Relaxed structures: CuPd(110) on Nb2O5(110) (B-type pentoxide structure)

The metal film is strained to fit the substrate, and the learned potential PET-MAD placed it. DFT then relaxed the substrate's upper half and the film's two nearest planes, with the rest of the film rigid.

The strained film alone (24 Cu and 24 Pd atoms), relaxed in r2SCAN+rVV10:
48
Lattice="5.5486 0 0 2.2285 13.2614 0 0 0 27.8265" pbc="T T F"
Cu 2.106 1.009 15.899
Cu 4.852 1.015 15.921
Pd 0.588 3.24 15.898
Pd 3.374 3.257 15.913
Cu 1.898 5.442 15.896
Cu 4.687 5.446 15.903
Pd 3.194 7.67 15.887
Pd 5.966 7.686 15.885
Cu 1.74 9.863 15.945
Cu 4.469 9.862 15.938
Pd 3.009 12.09 15.877
Pd 5.784 12.072 15.871
Pd 0.708 1.45 18.029
Pd 3.478 1.462 18.041
Cu 1.983 3.669 18.02
Cu 4.779 3.67 18.032
Pd 3.293 5.87 18.026
Pd 6.069 5.888 18.032
Cu 1.819 8.092 18.018
Cu 4.585 8.088 18.014
Pd 3.109 10.319 18.049
Pd 5.881 10.305 18.043
Cu 4.416 12.513 18.003
Cu 7.175 12.51 18.004
Cu 2.093 1.851 20.17
Cu 4.867 1.851 20.17
Pd 3.389 4.061 20.17
Pd 6.163 4.061 20.17
Cu 1.911 6.271 20.17
Cu 4.685 6.271 20.17
Pd 3.207 8.481 20.17
Pd 5.982 8.481 20.17
Cu 4.503 10.691 20.17
Cu 7.278 10.691 20.17
Pd 3.025 12.902 20.17
Pd 5.8 12.902 20.17
Pd 0.706 1.851 22.267
Pd 3.48 1.851 22.267
Cu 2.002 4.061 22.267
Cu 4.776 4.061 22.267
Pd 3.298 6.271 22.267
Pd 6.073 6.271 22.267
Cu 1.82 8.481 22.267
Cu 4.594 8.481 22.267
Pd 3.116 10.691 22.267
Pd 5.891 10.691 22.267
Cu 4.412 12.902 22.267
Cu 7.187 12.902 22.267

The substrate's slab alone (16 Nb and 40 O atoms), relaxed in r2SCAN+rVV10:
56
Lattice="5.5486 0 0 2.2285 13.2614 0 0 0 27.8265" pbc="T T F"
O 5.2 4.59 5.5
O 3.54 11.22 5.5
O 0.238 0.98 5.635
O 4.127 7.611 5.635
Nb 5.746 2.82 6.123
Nb 4.086 9.451 6.123
O 2.701 0.565 6.574
O 6.59 7.196 6.574
O 1.877 3.055 6.653
Nb 4.892 6.073 6.728
O 5.766 9.686 6.653
Nb 3.232 12.704 6.728
O 4.564 2.692 7.504
O 2.904 9.323 7.504
O 3.436 5.454 7.614
O 7.324 12.084 7.614
Nb 2.927 1.779 7.975
Nb 6.816 8.409 7.975
O 6.145 5.135 8.111
O 4.485 11.765 8.111
O 1.062 0.92 8.455
O 4.951 7.551 8.455
O 3.86 0.566 9.093
O 2.2 7.197 9.093
O 2.501 3.235 9.247
Nb 2.033 5.09 9.238
O 6.39 9.866 9.247
Nb 5.922 11.721 9.238
Nb 5.71 1.072 10.203
O 5.341 2.877 10.216
O 3.902 5.551 10.235
Nb 4.05 7.702 10.203
O 3.681 9.507 10.216
O 2.241 12.181 10.235
O 1.152 5.213 10.954
O 5.04 11.844 10.954
O 1.628 0.997 11.316
O 5.516 7.627 11.316
Nb 4.833 4.404 11.419
Nb 3.173 11.034 11.419
O 4.346 0.672 11.787
O 2.686 7.303 11.787
O 3.212 3.457 11.886
O 7.101 10.088 11.886
Nb 2.87 0.073 12.669
Nb 1.21 6.704 12.669
O 5.883 3.102 12.764
O 5.038 5.585 12.83
O 4.223 9.732 12.764
O 3.378 12.216 12.83
Nb 2.019 3.324 13.265
Nb 5.907 9.955 13.265
O 1.968 5.168 13.756
O 5.856 11.798 13.756
O 2.572 1.555 13.894
O 6.46 8.185 13.894

The strained film alone (24 Cu and 24 Pd atoms), relaxed in r2SCAN+rVV10:
48
Lattice="5.5486 0 0 2.2285 13.2614 0 0 0 27.8265" pbc="T T F"
Cu 1.399 1.186 15.734
Cu 4.173 1.186 15.734
Cu 1.217 5.607 15.734
Cu 3.991 5.607 15.734
Cu 3.809 10.027 15.734
Cu 6.583 10.027 15.734
Pd 2.694 3.397 15.774
Pd 5.468 3.397 15.774
Pd 2.512 7.818 15.774
Pd 5.286 7.818 15.774
Pd 2.33 12.238 15.774
Pd 5.104 12.238 15.774
Pd 2.786 1.185 17.909
Pd 5.56 1.185 17.909
Cu 1.308 3.395 17.906
Cu 4.082 3.395 17.906
Pd 2.604 5.605 17.909
Pd 5.378 5.605 17.909
Cu 3.9 7.816 17.906
Cu 6.675 7.816 17.906
Pd 2.422 10.026 17.909
Pd 5.196 10.026 17.909
Cu 3.718 12.236 17.906
Cu 6.493 12.236 17.906
Cu 1.4 1.185 20.071
Cu 4.174 1.185 20.071
Pd 2.696 3.395 20.071
Pd 5.47 3.395 20.071
Cu 1.218 5.605 20.071
Cu 3.992 5.605 20.071
Pd 2.514 7.816 20.071
Pd 5.288 7.816 20.071
Cu 3.81 10.026 20.071
Cu 6.584 10.026 20.071
Pd 2.332 12.236 20.071
Pd 5.106 12.236 20.071
Pd 2.787 1.185 22.168
Pd 5.561 1.185 22.168
Cu 1.309 3.395 22.169
Cu 4.083 3.395 22.169
Pd 2.605 5.605 22.168
Pd 5.379 5.605 22.168
Cu 3.901 7.816 22.169
Cu 6.675 7.816 22.169
Pd 2.423 10.026 22.168
Pd 5.197 10.026 22.168
Cu 3.719 12.236 22.169
Cu 6.494 12.236 22.169
